Relaxed structures from a DFT study of these cases:
- a top Hf atom (originally bonded to 4 O and 3 Cl) carrying 2 hfac (the surface has 2 Cl fewer) on chlorinated monoclinic HfO2(-111), with 9.2 Cl per nm²
- a top Hf atom (originally bonded to 4 O and 3 Cl) carrying 1 hfac (the surface has 1 Cl fewer) on chlorinated monoclinic HfO2(-111), with 9.2 Cl per nm²
- the reaction Hf(hfac)* + Cl* + Hhfac(g) → Hf(hfac)2* + HCl(g) at a top Hf atom (originally bonded to 4 O and 3 Cl) on chlorinated monoclinic HfO2(-111), with 9.2 Cl per nm²
- the reaction Hf(hfac)2* + 2 Cl* → Hf vacancy + HfCl2(hfac)2(g) at a top Hf atom (originally bonded to 4 O and 3 Cl) on chlorinated monoclinic HfO2(-111), with 9.2 Cl per nm²
- the reaction Hf* + 4 Cl* → Hf vacancy + HfCl4(g) at a top Hf atom (originally bonded to 4 O and 3 Cl) on chlorinated monoclinic HfO2(-111), with 9.2 Cl per nm²
- the reaction Hf* + 4 Cl* + 2 Hhfac(g) → Hf vacancy + HfCl2(hfac)2(g) + 2 HCl(g) at a top Hf atom (originally bonded to 4 O and 3 Cl) on chlorinated monoclinic HfO2(-111), with 9.2 Cl per nm²

They can include metastable forms and reference structures, such as a clean host or a free molecule. Learned potentials proposed many of the starting structures, and made any amorphous part.

A slab (C10Cl22F12H2Hf36O64), relaxed in r2SCAN+rVV10 with the first 42 atoms held:
146
Lattice="11.8704 0 0 -4.9449 11.0328 0 0 0 30" pbc="T T F"
Cl 4.511 2.11 6
Cl -1.092 5.788 6.001
Cl 5.171 9.465 6
Cl -0.351 2.509 6.469
Cl 5.913 6.187 6.468
Cl 0.31 9.863 6.469
Cl 7.944 3.608 6.684
Cl 2.34 7.286 6.684
Cl -3.265 10.963 6.684
Cl 7.888 0.628 6.99
Cl 2.283 4.305 6.99
Cl -3.322 7.982 6.99
O 10.39 0.469 8.192
Hf 9.594 2.335 8.177
O 4.785 4.146 8.191
Hf 3.989 6.012 8.177
O -0.821 7.824 8.192
Hf -1.616 9.69 8.177
Hf 3.752 2.41 8.281
Hf -1.853 6.087 8.281
Hf 4.413 9.765 8.281
O 4.139 0.48 8.472
O -1.466 4.158 8.473
O 4.799 7.835 8.473
Hf 6.124 0.074 8.667
Hf 0.519 3.752 8.666
Hf 6.784 7.429 8.666
O 1.78 2.051 8.759
O 8.045 5.729 8.76
O 2.44 9.406 8.759
Hf 0.452 0.42 8.874
Hf 6.717 4.098 8.874
Hf 1.112 7.775 8.874
O 5.896 2.092 9.122
O 0.29 5.77 9.121
O 6.556 9.447 9.121
O -0.585 2.196 9.509
O 5.681 5.873 9.509
O 0.076 9.551 9.509
O 8.383 2.891 9.671
O 2.777 6.569 9.671
O -2.828 10.246 9.671
O 3.758 2.92 10.391
O -1.83 6.604 10.387
O 4.424 10.262 10.37
O 6.605 0.203 10.726
O 7.301 7.545 10.747
O 1.013 3.882 10.753
O 0.229 0.29 10.986
O 6.493 3.941 10.996
O 0.871 7.659 10.976
Hf 5.444 2.035 11.25
Hf 6.126 9.344 11.231
Hf -0.151 5.727 11.295
O 4.88 7.76 11.438
O 4.201 0.412 11.503
O -1.406 4.07 11.462
Hf -0.288 2.31 11.628
Hf 8.535 3.466 11.688
Hf 5.995 5.967 11.671
Hf 2.922 7.224 11.687
Hf 0.371 9.66 11.657
Hf -2.682 10.839 11.672
Hf 8.363 0.029 11.92
O 9.675 1.651 11.879
Hf 2.78 3.811 11.945
O 4.037 5.384 11.858
O -1.551 9.052 11.86
Hf -2.791 7.384 11.981
O 1.749 1.845 12.297
O 8.107 5.453 12.263
O 2.351 9.221 12.289
O 7.212 1.871 12.535
O 1.646 5.67 12.506
O -3.979 9.289 12.498
O 5.125 10.11 12.841
O 4.505 2.858 12.874
O -1.12 6.513 12.887
O 6.075 6.158 13.61
O -0.134 2.906 13.676
O 3.279 7.462 13.731
O 8.819 3.501 13.797
O 0.53 10.239 13.778
O -2.375 11.002 13.787
O 3.099 10.953 14.048
O 2.464 3.783 14.072
O 8.576 7.332 14.12
Hf 1.539 1.741 14.394
Hf 7.667 5.342 14.425
O 0.19 0.142 14.451
O 0.798 7.472 14.452
Hf -3.552 9.361 14.543
Hf 7.748 1.942 14.586
O 6.476 3.612 14.616
Hf 2.324 5.918 14.602
Hf 2.138 8.962 14.618
Hf 5.179 10.683 14.723
Hf 4.48 3.329 14.822
O -1.582 8.963 14.786
O 9.738 1.551 14.97
Hf -1.163 7.024 14.968
O -2.171 5.276 15.102
Hf -1.382 3.456 15.169
Hf -0.784 10.771 15.192
O 3.395 1.706 15.319
O 3.982 5.104 15.576
Cl 6.212 8.583 15.584
Cl 0.444 5.217 16.197
O 2.808 7.253 16.155
Cl 5.935 1.419 16.299
Cl 0.356 2.222 16.64
Cl 3.616 10.095 16.587
Cl 6.633 5.77 16.798
Cl 0.584 9.38 16.758
Cl -2.862 10.482 16.779
Cl 8.648 3.138 16.917
Hf 4.019 6.217 17.349
Cl -1.996 7.253 17.265
O 3.291 4.236 17.858
O 4.885 7.955 18.2
F 6.264 10.338 18.224
F 3.545 1.696 18.293
O 2.47 6.647 18.752
C 2.681 3.825 18.887
C 5.639 8.247 19.174
C 2.904 2.351 19.26
O 4.977 5.51 19.25
C 5.876 9.753 19.364
F 1.753 1.72 19.52
C 1.817 5.96 19.58
C 1.886 4.58 19.737
F 0.246 7.703 19.837
F 4.733 10.331 19.756
C 5.797 6.023 20.048
C 6.189 7.361 20.085
F 6.808 10.004 20.289
F 3.66 2.301 20.367
F 6.969 4.024 20.449
H 1.336 4.095 20.529
C 0.935 6.795 20.518
H 6.867 7.711 20.846
C 6.357 5.032 21.077
F 0.077 6.034 21.209
F 1.725 7.434 21.399
F 5.354 4.524 21.807
F 7.233 5.6 21.913

A slab (C10Cl22F12H2Hf36O64), relaxed in r2SCAN+rVV10 with the first 42 atoms held:
146
Lattice="11.8704 0 0 -4.9449 11.0328 0 0 0 30" pbc="T T F"
Cl 4.511 2.11 6
Cl -1.092 5.788 6.001
Cl 5.171 9.465 6
Cl -0.351 2.509 6.469
Cl 5.913 6.187 6.468
Cl 0.31 9.863 6.469
Cl 7.944 3.608 6.684
Cl 2.34 7.286 6.684
Cl -3.265 10.963 6.684
Cl 7.888 0.628 6.99
Cl 2.283 4.305 6.99
Cl -3.322 7.982 6.99
O 10.39 0.469 8.192
Hf 9.594 2.335 8.177
O 4.785 4.146 8.191
Hf 3.989 6.012 8.177
O -0.821 7.824 8.192
Hf -1.616 9.69 8.177
Hf 3.752 2.41 8.281
Hf -1.853 6.087 8.281
Hf 4.413 9.765 8.281
O 4.139 0.48 8.472
O -1.466 4.158 8.473
O 4.799 7.835 8.473
Hf 6.124 0.074 8.667
Hf 0.519 3.752 8.666
Hf 6.784 7.429 8.666
O 1.78 2.051 8.759
O 8.045 5.729 8.76
O 2.44 9.406 8.759
Hf 0.452 0.42 8.874
Hf 6.717 4.098 8.874
Hf 1.112 7.775 8.874
O 5.896 2.092 9.122
O 0.29 5.77 9.121
O 6.556 9.447 9.121
O -0.585 2.196 9.509
O 5.681 5.873 9.509
O 0.076 9.551 9.509
O 8.383 2.891 9.671
O 2.777 6.569 9.671
O -2.828 10.246 9.671
O 3.752 2.936 10.395
O -1.826 6.602 10.39
O 4.422 10.256 10.365
O 6.603 0.197 10.724
O 7.296 7.543 10.744
O 1.015 3.875 10.756
O 0.227 0.289 10.987
O 6.491 3.945 10.992
O 0.876 7.658 10.979
Hf 5.431 2.042 11.24
Hf 6.123 9.331 11.225
Hf -0.136 5.723 11.307
O 4.189 0.413 11.476
O -1.4 4.071 11.464
O 4.866 7.755 11.46
Hf -0.282 2.312 11.629
Hf 0.35 9.662 11.627
Hf 8.538 3.472 11.674
Hf 5.996 5.97 11.672
Hf 2.913 7.182 11.728
Hf -2.693 10.844 11.675
Hf 8.367 0.045 11.898
O 9.676 1.647 11.867
O 4.044 5.378 11.874
O -1.558 9.056 11.851
Hf 2.77 3.818 11.979
Hf -2.782 7.38 11.98
O 1.749 1.848 12.307
O 8.11 5.454 12.251
O 2.33 9.21 12.309
O 7.215 1.887 12.508
O 1.649 5.657 12.512
O -3.984 9.28 12.489
O 5.111 10.1 12.829
O 4.499 2.83 12.872
O -1.102 6.53 12.896
O 6.085 6.18 13.607
O -0.133 2.899 13.675
O 0.484 10.24 13.748
O 8.844 3.504 13.778
O 3.261 7.481 13.831
O -2.378 10.996 13.788
O 3.09 10.983 14.015
O 2.493 3.776 14.117
O 8.573 7.326 14.114
O 0.183 0.126 14.409
Hf 1.529 1.735 14.408
Hf 7.678 5.344 14.405
Hf 2.068 9.041 14.492
Hf -3.558 9.343 14.533
Hf 7.765 1.959 14.551
O 6.494 3.617 14.602
O 0.837 7.452 14.576
Hf 5.182 10.666 14.7
Hf 4.505 3.251 14.823
Hf 2.414 5.919 14.799
O -1.585 8.944 14.784
O 9.737 1.529 14.969
Hf -1.147 7.005 14.995
O -2.179 5.271 15.112
Hf -1.378 3.448 15.172
Hf -0.822 10.754 15.218
O 3.369 1.67 15.373
O 4.117 4.99 15.634
Cl 6.246 8.626 15.669
Cl 5.963 1.392 16.236
Cl 0.412 5.128 16.2
O 2.844 6.895 16.474
Cl 3.556 9.915 16.473
Cl 0.295 2.146 16.624
Cl 6.792 5.816 16.797
Cl 0.569 9.407 16.767
Cl -2.897 10.444 16.78
Cl 8.647 3.102 16.915
Cl -1.926 7.25 17.285
Hf 4.276 5.958 17.484
O 4.013 3.895 18.065
O 4.812 7.879 18.241
F 4.071 1.052 18.473
F 5.912 10.218 18.538
F 2.172 2.033 18.855
O 2.828 6.088 19.039
C 4.273 8.59 19.123
C 4.128 3.299 19.194
C 3.433 1.935 19.267
O 5.517 5.764 19.371
C 5.009 9.899 19.463
F 4.15 10.921 19.586
C 2.477 7.076 19.744
F 0.226 6.398 19.788
C 3.12 8.301 19.854
C 4.818 3.718 20.309
C 5.515 4.934 20.296
F 3.432 1.43 20.503
H 2.735 9.038 20.542
C 1.222 6.796 20.578
F 5.645 9.754 20.636
H 4.85 3.088 21.182
F 7.488 5.895 21.179
F 0.815 7.868 21.267
C 6.33 5.349 21.533
F 1.482 5.812 21.456
F 5.623 6.263 22.223
F 6.576 4.316 22.348

A slab (C10Cl22F12H2Hf36O64), relaxed in r2SCAN+rVV10 with the first 42 atoms held:
146
Lattice="11.8704 0 0 -4.9449 11.0328 0 0 0 30" pbc="T T F"
Cl 4.511 2.11 6
Cl -1.092 5.788 6.001
Cl 5.171 9.465 6
Cl -0.351 2.509 6.469
Cl 5.913 6.187 6.468
Cl 0.31 9.863 6.469
Cl 7.944 3.608 6.684
Cl 2.34 7.286 6.684
Cl -3.265 10.963 6.684
Cl 7.888 0.628 6.99
Cl 2.283 4.305 6.99
Cl -3.322 7.982 6.99
O 10.39 0.469 8.192
Hf 9.594 2.335 8.177
O 4.785 4.146 8.191
Hf 3.989 6.012 8.177
O -0.821 7.824 8.192
Hf -1.616 9.69 8.177
Hf 3.752 2.41 8.281
Hf -1.853 6.087 8.281
Hf 4.413 9.765 8.281
O 4.139 0.48 8.472
O -1.466 4.158 8.473
O 4.799 7.835 8.473
Hf 6.124 0.074 8.667
Hf 0.519 3.752 8.666
Hf 6.784 7.429 8.666
O 1.78 2.051 8.759
O 8.045 5.729 8.76
O 2.44 9.406 8.759
Hf 0.452 0.42 8.874
Hf 6.717 4.098 8.874
Hf 1.112 7.775 8.874
O 5.896 2.092 9.122
O 0.29 5.77 9.121
O 6.556 9.447 9.121
O -0.585 2.196 9.509
O 5.681 5.873 9.509
O 0.076 9.551 9.509
O 8.383 2.891 9.671
O 2.777 6.569 9.671
O -2.828 10.246 9.671
O 3.752 2.936 10.395
O -1.826 6.602 10.39
O 4.422 10.256 10.365
O 6.604 0.197 10.724
O 7.296 7.543 10.744
O 1.015 3.875 10.756
O 0.227 0.289 10.987
O 6.491 3.946 10.992
O 0.877 7.658 10.978
Hf 5.432 2.042 11.24
Hf 6.123 9.331 11.225
Hf -0.136 5.723 11.307
O 4.19 0.413 11.477
O -1.4 4.071 11.464
O 4.866 7.755 11.46
Hf -0.281 2.312 11.629
Hf 0.35 9.663 11.627
Hf 8.538 3.472 11.674
Hf 5.996 5.97 11.672
Hf 2.913 7.182 11.728
Hf -2.693 10.844 11.675
Hf 8.367 0.046 11.898
O 9.676 1.647 11.867
O 4.045 5.377 11.873
O -1.558 9.056 11.851
Hf 2.77 3.818 11.978
Hf -2.782 7.38 11.98
O 1.749 1.848 12.307
O 8.11 5.454 12.251
O 2.331 9.21 12.309
O 7.216 1.887 12.507
O 1.649 5.657 12.511
O -3.983 9.28 12.489
O 5.111 10.1 12.829
O 4.5 2.83 12.871
O -1.101 6.53 12.896
O 6.084 6.179 13.607
O -0.133 2.899 13.675
O 0.485 10.24 13.748
O 8.845 3.503 13.778
O 3.262 7.479 13.831
O -2.378 10.997 13.789
O 3.09 10.984 14.014
O 2.494 3.776 14.116
O 8.573 7.326 14.113
O 0.184 0.126 14.41
Hf 1.529 1.735 14.408
Hf 7.679 5.344 14.406
Hf 2.069 9.041 14.491
Hf -3.558 9.344 14.533
Hf 7.766 1.96 14.551
O 6.495 3.617 14.602
O 0.838 7.452 14.576
Hf 5.182 10.666 14.7
Hf 4.506 3.251 14.824
Hf 2.415 5.919 14.8
O -1.585 8.944 14.784
O 9.737 1.528 14.971
Hf -1.146 7.005 14.995
O -2.178 5.272 15.111
Hf -1.378 3.448 15.173
Hf -0.821 10.753 15.219
O 3.37 1.67 15.373
O 4.115 4.987 15.639
Cl 6.246 8.625 15.665
Cl 5.964 1.393 16.236
Cl 0.413 5.13 16.201
O 2.845 6.896 16.474
Cl 3.557 9.913 16.471
Cl 0.297 2.148 16.624
Cl 6.79 5.816 16.798
Cl 0.57 9.407 16.768
Cl -2.896 10.445 16.781
Cl 8.646 3.105 16.915
Cl -1.927 7.25 17.284
Hf 4.276 5.959 17.487
O 4.006 3.896 18.075
O 4.817 7.882 18.237
F 4.084 1.062 18.482
F 5.924 10.218 18.524
F 2.17 2.018 18.861
O 2.827 6.099 19.041
C 4.286 8.594 19.124
C 4.111 3.307 19.208
C 3.432 1.935 19.276
O 5.513 5.764 19.374
C 5.017 9.91 19.449
F 4.151 10.93 19.55
F 0.23 6.433 19.812
C 2.489 7.085 19.756
C 3.141 8.306 19.867
C 4.779 3.739 20.332
C 5.482 4.951 20.315
F 3.433 1.426 20.511
C 1.237 6.811 20.597
H 2.766 9.042 20.561
F 5.646 9.787 20.627
H 4.797 3.119 21.212
F 7.492 5.808 21.214
F 0.85 7.881 21.3
F 1.493 5.816 21.463
C 6.279 5.384 21.556
F 5.628 6.399 22.151
F 6.408 4.396 22.45

A slab (C10Cl22F12H2Hf36O64), relaxed in r2SCAN+rVV10 with the first 42 atoms held:
146
Lattice="11.8704 0 0 -4.9449 11.0328 0 0 0 30" pbc="T T F"
Cl 4.511 2.11 6
Cl -1.092 5.788 6.001
Cl 5.171 9.465 6
Cl -0.351 2.509 6.469
Cl 5.913 6.187 6.468
Cl 0.31 9.863 6.469
Cl 7.944 3.608 6.684
Cl 2.34 7.286 6.684
Cl -3.265 10.963 6.684
Cl 7.888 0.628 6.99
Cl 2.283 4.305 6.99
Cl -3.322 7.982 6.99
O 10.39 0.469 8.192
Hf 9.594 2.335 8.177
O 4.785 4.146 8.191
Hf 3.989 6.012 8.177
O -0.821 7.824 8.192
Hf -1.616 9.69 8.177
Hf 3.752 2.41 8.281
Hf -1.853 6.087 8.281
Hf 4.413 9.765 8.281
O 4.139 0.48 8.472
O -1.466 4.158 8.473
O 4.799 7.835 8.473
Hf 6.124 0.074 8.667
Hf 0.519 3.752 8.666
Hf 6.784 7.429 8.666
O 1.78 2.051 8.759
O 8.045 5.729 8.76
O 2.44 9.406 8.759
Hf 0.452 0.42 8.874
Hf 6.717 4.098 8.874
Hf 1.112 7.775 8.874
O 5.896 2.092 9.122
O 0.29 5.77 9.121
O 6.556 9.447 9.121
O -0.585 2.196 9.509
O 5.681 5.873 9.509
O 0.076 9.551 9.509
O 8.383 2.891 9.671
O 2.777 6.569 9.671
O -2.828 10.246 9.671
O 3.76 2.911 10.392
O -1.825 6.608 10.379
O 4.421 10.261 10.378
O 6.609 0.196 10.732
O 7.298 7.553 10.744
O 1.013 3.882 10.751
O 0.231 0.293 10.987
O 6.491 3.933 10.997
O 0.874 7.659 10.975
Hf 6.124 9.347 11.233
Hf 5.44 2.037 11.265
Hf -0.15 5.724 11.29
O 4.203 0.411 11.502
O -1.41 4.069 11.462
O 4.884 7.76 11.451
Hf -0.288 2.311 11.626
Hf 8.532 3.463 11.688
Hf 5.997 5.962 11.664
Hf 2.924 7.215 11.687
Hf 0.374 9.657 11.658
Hf -2.679 10.842 11.669
O 4.032 5.383 11.817
Hf 8.364 0.023 11.936
O 9.674 1.648 11.874
Hf 2.79 3.813 11.94
O -1.549 9.054 11.864
Hf -2.794 7.383 11.969
O 8.101 5.463 12.233
O 1.753 1.85 12.299
O 2.355 9.208 12.307
O 7.213 1.852 12.548
O 1.643 5.669 12.508
O -3.976 9.296 12.498
O 4.506 2.873 12.89
O -1.127 6.506 12.876
O 5.124 10.106 12.853
O 6.015 6.074 13.609
O -0.118 2.914 13.667
O 3.295 7.429 13.741
O 8.798 3.497 13.796
O 0.527 10.246 13.77
O -2.362 11.013 13.788
O 2.5 3.832 14.069
O 8.578 7.338 14.104
O 3.092 10.925 14.088
O 0.204 0.141 14.448
Hf 1.54 1.745 14.391
Hf 7.658 5.327 14.424
O 0.787 7.471 14.417
Hf -3.539 9.367 14.539
Hf 7.734 1.928 14.599
O 6.465 3.58 14.632
Hf 2.3 5.921 14.61
Hf 2.141 8.954 14.612
Hf 5.191 10.677 14.739
O -1.577 8.972 14.808
O 9.741 1.545 14.916
Hf 4.467 3.384 14.863
Hf -1.179 7.021 14.944
O -2.183 5.272 15.097
Hf -1.395 3.452 15.152
Hf -0.774 10.793 15.182
O 3.411 1.742 15.308
Cl 6.252 8.586 15.608
O 3.797 5.016 15.893
Cl 0.4 5.203 16.126
O 2.72 7.335 16.128
Cl 5.926 1.423 16.345
Cl 0.353 2.212 16.604
Cl 6.825 5.766 16.674
Cl 0.626 9.408 16.732
Cl 3.718 10.087 16.659
Cl -2.819 10.526 16.793
Cl 8.698 3.063 16.931
Cl -1.891 7.262 17.291
Hf 3.746 6.358 17.504
O 5.167 7.695 18.287
O 2.317 5.112 18.409
F 6.506 9.907 18.587
O 2.694 7.699 18.839
O 4.879 5.092 18.884
F -0.531 3.864 19.046
C 1.359 5.271 19.23
C 6.065 7.65 19.175
F 1.379 2.91 19.461
F 6.395 2.987 19.455
C 1.629 7.632 19.498
C 5.895 5.289 19.603
C 6.672 9.009 19.553
C 0.642 3.99 19.687
C 0.903 6.468 19.743
F 1.81 9.992 19.709
C 6.504 6.518 19.846
F -3.897 8.909 19.833
F -0.153 9.113 19.997
C 1.16 8.933 20.174
C 6.444 4.028 20.285
H 0.033 6.491 20.382
H 7.343 6.586 20.52
F 7.706 4.188 20.695
F 6.045 9.464 20.655
F 0.375 4.052 21.001
F 5.69 3.742 21.361
F 1.389 8.844 21.498

A slab (C10Cl22F12H2Hf36O64), relaxed in r2SCAN+rVV10 with the first 42 atoms held:
146
Lattice="11.8704 0 0 -4.9449 11.0328 0 0 0 30" pbc="T T F"
Cl 4.511 2.11 6
Cl -1.092 5.788 6.001
Cl 5.171 9.465 6
Cl -0.351 2.509 6.469
Cl 5.913 6.187 6.468
Cl 0.31 9.863 6.469
Cl 7.944 3.608 6.684
Cl 2.34 7.286 6.684
Cl -3.265 10.963 6.684
Cl 7.888 0.628 6.99
Cl 2.283 4.305 6.99
Cl -3.322 7.982 6.99
O 10.39 0.469 8.192
Hf 9.594 2.335 8.177
O 4.785 4.146 8.191
Hf 3.989 6.012 8.177
O -0.821 7.824 8.192
Hf -1.616 9.69 8.177
Hf 3.752 2.41 8.281
Hf -1.853 6.087 8.281
Hf 4.413 9.765 8.281
O 4.139 0.48 8.472
O -1.466 4.158 8.473
O 4.799 7.835 8.473
Hf 6.124 0.074 8.667
Hf 0.519 3.752 8.666
Hf 6.784 7.429 8.666
O 1.78 2.051 8.759
O 8.045 5.729 8.76
O 2.44 9.406 8.759
Hf 0.452 0.42 8.874
Hf 6.717 4.098 8.874
Hf 1.112 7.775 8.874
O 5.896 2.092 9.122
O 0.29 5.77 9.121
O 6.556 9.447 9.121
O -0.585 2.196 9.509
O 5.681 5.873 9.509
O 0.076 9.551 9.509
O 8.383 2.891 9.671
O 2.777 6.569 9.671
O -2.828 10.246 9.671
O 3.774 2.918 10.36
O -1.873 6.603 10.41
O 4.445 10.287 10.412
O 6.636 0.192 10.738
O 1 3.861 10.727
O 7.283 7.562 10.755
O 0.226 0.271 10.998
O 6.492 3.968 10.976
O 0.887 7.654 10.992
Hf 5.473 2 11.227
Hf -0.198 5.718 11.278
Hf 6.112 9.368 11.297
O 4.837 7.761 11.375
O 4.21 0.405 11.47
O -1.423 4.091 11.482
Hf -0.282 2.296 11.618
Hf 5.982 5.977 11.564
Hf 0.391 9.657 11.647
Hf 8.515 3.501 11.717
Hf 2.918 7.189 11.709
Hf -2.676 10.821 11.681
O 9.667 1.69 11.849
O -1.546 9.049 11.834
Hf 2.782 3.76 11.908
O 4.066 5.361 11.872
Hf 8.414 0.065 11.983
Hf -2.791 7.421 12.04
O 1.775 1.819 12.276
O 2.442 9.205 12.283
O 7.938 5.542 12.361
O 7.239 1.929 12.495
O 1.587 5.584 12.458
O -3.949 9.28 12.569
O 4.492 2.811 12.803
O -1.094 6.56 12.91
O 5.144 10.122 12.944
O -0.124 2.801 13.607
O 0.515 10.095 13.659
O 8.85 3.624 13.799
O 3.045 7.27 13.762
O -2.322 11.004 13.8
Cl 5.82 6.841 13.928
O 2.521 3.737 14.027
O 3.075 11.008 14.145
O -3.195 7.364 14.215
Hf 1.51 1.704 14.407
O 6.447 3.858 14.518
Hf 1.913 5.706 14.515
Hf 2.21 9.017 14.461
O 0.224 0.089 14.587
Hf 7.645 2.02 14.609
Hf 7.815 5.392 14.604
Hf 4.548 3.179 14.735
Hf -3.401 9.392 14.665
O 9.749 1.589 14.874
O -1.447 8.979 14.941
Hf 5.131 10.7 14.926
O 5.72 1.478 15.045
O 0.111 5.092 15
O 0.921 7.507 14.993
Hf -1.32 3.54 15.091
Hf -1.077 6.951 15.062
Hf -0.647 10.933 15.151
O 3.299 1.743 15.421
O -2.255 5.304 15.447
O 3.811 9.076 15.776
Cl 3.794 5.181 16.159
Cl 6.582 8.876 16.294
Cl 0.401 2.496 16.617
Cl 1.056 10.053 16.726
Cl 8.323 3.004 16.815
Cl 7.057 5.904 16.822
Cl -2.597 10.567 16.888
Cl 9.633 0.245 17.435
Cl -1.235 7.286 17.475
F 1.071 5.266 17.632
O 2.507 7.559 17.805
Hf 4.199 8.862 17.769
O 4.84 7.037 18.608
C 1.719 7.268 18.749
F 5.148 4.376 18.801
C 1.316 5.792 18.831
O 5.757 9.396 19.185
C 5.818 6.616 19.303
O 3.033 9.692 19.27
F 2.374 5.14 19.354
F 0.274 5.577 19.626
C 5.746 5.136 19.711
C 6.829 7.397 19.834
C 1.335 8.131 19.775
C 6.695 8.778 19.752
C 1.997 9.332 19.916
F -4.028 10.843 19.89
F 6.954 4.636 19.969
F 6.082 0.444 20.299
H 7.655 6.948 20.361
H 0.535 7.857 20.442
C -4.179 9.675 20.501
F -2.981 9.088 20.614
F 5.017 5.069 20.845
C 1.533 10.371 20.939
F 0.513 9.921 21.676
F 7.225 9.905 21.743
F 2.536 10.695 21.76

A slab (C10Cl22F12H2Hf36O64), relaxed in r2SCAN+rVV10 with the first 42 atoms held:
146
Lattice="11.8704 0 0 -4.9449 11.0328 0 0 0 30" pbc="T T F"
Cl 4.511 2.11 6
Cl -1.092 5.788 6.001
Cl 5.171 9.465 6
Cl -0.351 2.509 6.469
Cl 5.913 6.187 6.468
Cl 0.31 9.863 6.469
Cl 7.944 3.608 6.684
Cl 2.34 7.286 6.684
Cl -3.265 10.963 6.684
Cl 7.888 0.628 6.99
Cl 2.283 4.305 6.99
Cl -3.322 7.982 6.99
O 10.39 0.469 8.192
Hf 9.594 2.335 8.177
O 4.785 4.146 8.191
Hf 3.989 6.012 8.177
O -0.821 7.824 8.192
Hf -1.616 9.69 8.177
Hf 3.752 2.41 8.281
Hf -1.853 6.087 8.281
Hf 4.413 9.765 8.281
O 4.139 0.48 8.472
O -1.466 4.158 8.473
O 4.799 7.835 8.473
Hf 6.124 0.074 8.667
Hf 0.519 3.752 8.666
Hf 6.784 7.429 8.666
O 1.78 2.051 8.759
O 8.045 5.729 8.76
O 2.44 9.406 8.759
Hf 0.452 0.42 8.874
Hf 6.717 4.098 8.874
Hf 1.112 7.775 8.874
O 5.896 2.092 9.122
O 0.29 5.77 9.121
O 6.556 9.447 9.121
O -0.585 2.196 9.509
O 5.681 5.873 9.509
O 0.076 9.551 9.509
O 8.383 2.891 9.671
O 2.777 6.569 9.671
O -2.828 10.246 9.671
O 3.768 2.92 10.35
O -1.871 6.601 10.414
O 4.448 10.293 10.417
O 6.631 0.183 10.734
O 0.995 3.864 10.726
O 7.284 7.56 10.761
O 0.229 0.268 10.997
O 6.49 3.971 10.972
O 0.89 7.656 10.994
Hf 5.474 1.998 11.225
Hf -0.2 5.715 11.281
Hf 6.104 9.374 11.31
O 4.841 7.765 11.386
O 4.213 0.403 11.49
O -1.423 4.086 11.496
Hf -0.273 2.288 11.599
Hf 5.986 5.975 11.562
Hf 0.396 9.652 11.648
Hf 8.507 3.49 11.724
Hf 2.92 7.197 11.709
Hf -2.672 10.813 11.68
O -1.548 9.043 11.827
O 9.679 1.691 11.876
Hf 2.784 3.769 11.899
O 4.061 5.374 11.864
Hf 8.41 0.076 11.989
Hf -2.79 7.415 12.043
O 1.781 1.815 12.272
O 2.454 9.213 12.288
O 7.945 5.53 12.36
O 7.237 1.928 12.462
O 1.592 5.596 12.46
O -3.951 9.273 12.581
O 4.483 2.846 12.776
O -1.1 6.549 12.919
O 5.156 10.146 12.961
O -0.11 2.792 13.585
O 0.515 10.037 13.662
O 8.835 3.603 13.829
O 3.052 7.29 13.774
O -2.336 10.997 13.801
Cl 5.813 6.803 13.936
O 2.516 3.737 14.022
O 8.038 0.001 14.144
O -3.197 7.335 14.231
Hf 1.526 1.698 14.408
O 6.438 3.854 14.512
Hf 1.931 5.723 14.516
Hf 2.213 9.031 14.476
O 0.213 0.097 14.621
Hf 7.821 5.377 14.601
Hf 7.601 2.02 14.658
Hf 4.537 3.167 14.715
Hf -3.417 9.377 14.673
O 5.647 1.426 14.838
O -1.462 8.96 14.923
Hf -1.264 3.544 15.032
O 0.12 5.113 14.975
O 0.927 7.51 15.019
Hf 5.121 10.744 14.961
O 9.707 1.655 15.054
Hf -1.081 6.935 15.078
Hf -0.664 10.919 15.134
O 3.288 1.744 15.442
O -2.256 5.241 15.494
O 3.829 9.167 15.811
Cl 3.79 5.181 16.156
Cl 6.592 8.753 16.269
Cl 0.438 2.567 16.604
Cl 1.042 10.092 16.712
Cl 7.109 5.739 16.858
Cl -2.623 10.552 16.877
Cl 7.595 2.477 17.017
Cl 9.951 0.236 17.498
Cl -1.289 7.302 17.472
F 1.072 5.365 17.665
O 2.564 7.635 17.807
Hf 4.295 8.894 17.793
O 4.862 7.017 18.581
C 1.749 7.383 18.739
F 5.024 4.335 18.773
C 1.325 5.915 18.853
O 3.096 9.793 19.217
C 5.812 6.539 19.276
O 5.831 9.315 19.267
F 2.374 5.26 19.388
C 5.664 5.062 19.679
F 0.282 5.734 19.654
C 1.341 8.293 19.714
C 6.854 7.265 19.827
C 6.758 8.65 19.801
C 2.014 9.493 19.82
F 6.845 4.5 19.934
F 6.163 0.653 20.005
F -3.833 10.633 19.952
H 7.661 6.77 20.342
H 0.505 8.066 20.355
C -4.088 9.49 20.578
F -2.937 8.828 20.748
C 1.502 10.606 20.737
F 4.938 5.033 20.818
F 0.398 10.236 21.395
F 2.436 10.935 21.634
F 7.287 9.777 21.794
